Relaxed surfaces of NaTaO2 (P63/mmc)

Miller indices refer to the conventional cell with roughly a = 2.9 Å, c = 11.7 Å. A slab's termination, or an adsorbate's site, needn't be the most stable one. Unless it was free, the lattice is the bulk crystal's, which may come from another functional.

A (0001) slab (4 Na, 8 O and 4 Ta atoms), relaxed in r2SCAN:
16
Lattice="2.9413 0 0 0 5.0945 0 0 0 26.4595" pbc="T T F"
Na 0 5.077 7.581
O 1.471 0.83 9.058
O 0 3.415 9.098
Ta 0 1.705 10.326
Ta 1.471 4.237 10.357
O 1.471 0.856 11.644
O 0 3.39 11.661
Na 0 0.007 13.225
Na 1.471 2.54 13.234
O 0 1.691 14.815
O 1.471 4.252 14.799
Ta 1.471 0.842 16.133
Ta 0 3.405 16.103
O 0 1.717 17.402
O 1.471 4.227 17.362
Na 1.471 2.565 18.879

A (0001) slab (2 Na, 4 O and 2 Ta atoms), relaxed in r2SCAN with the first 4 atoms held:
8
Lattice="2.9413 0 0 -1.4707 2.5472 0 0 0 24.8832" pbc="T T F"
O 0 1.698 10.077
Na 0 0 11.653
O 1.471 0.849 13.23
Ta 0 1.698 14.543
O 0 1.698 7.608
Ta 1.471 0.849 8.75
O 1.471 0.849 15.864
Na 0 0 17.439

A (10-10) slab (10 Na, 20 O and 10 Ta atoms), relaxed in r2SCAN:
40
Lattice="2.9413 0 0 0 11.5595 0 0 0 28.4853" pbc="T T F"
Ta 1.471 2.89 7.585
O 0 1.57 8.305
O 0 4.209 8.305
Na 1.471 5.914 8.993
Na 1.471 11.425 8.993
Ta 0 2.89 10.044
O 0 7.381 10.034
O 0 9.958 10.034
Ta 1.471 8.67 10.815
O 1.471 1.591 10.864
O 1.471 4.189 10.864
Na 0 5.789 11.656
Na 0 11.551 11.656
O 1.471 7.377 12.519
O 1.471 9.962 12.519
Ta 1.471 2.89 12.576
O 0 1.575 13.409
O 0 4.205 13.409
Ta 0 8.67 13.369
Na 1.471 0 14.243
Na 1.471 5.78 14.243
Ta 0 2.89 15.116
O 0 7.355 15.077
O 0 9.985 15.077
Ta 1.471 8.67 15.909
O 1.471 1.597 15.966
O 1.471 4.182 15.966
Na 0 0.009 16.829
Na 0 5.771 16.829
O 1.471 7.37 17.621
O 1.471 9.969 17.621
Ta 1.471 2.89 17.67
Ta 0 8.67 18.442
O 0 1.601 18.452
O 0 4.178 18.452
Na 1.471 0.134 19.493
Na 1.471 5.645 19.493
O 0 7.35 20.18
O 0 9.989 20.18
Ta 1.471 8.67 20.9
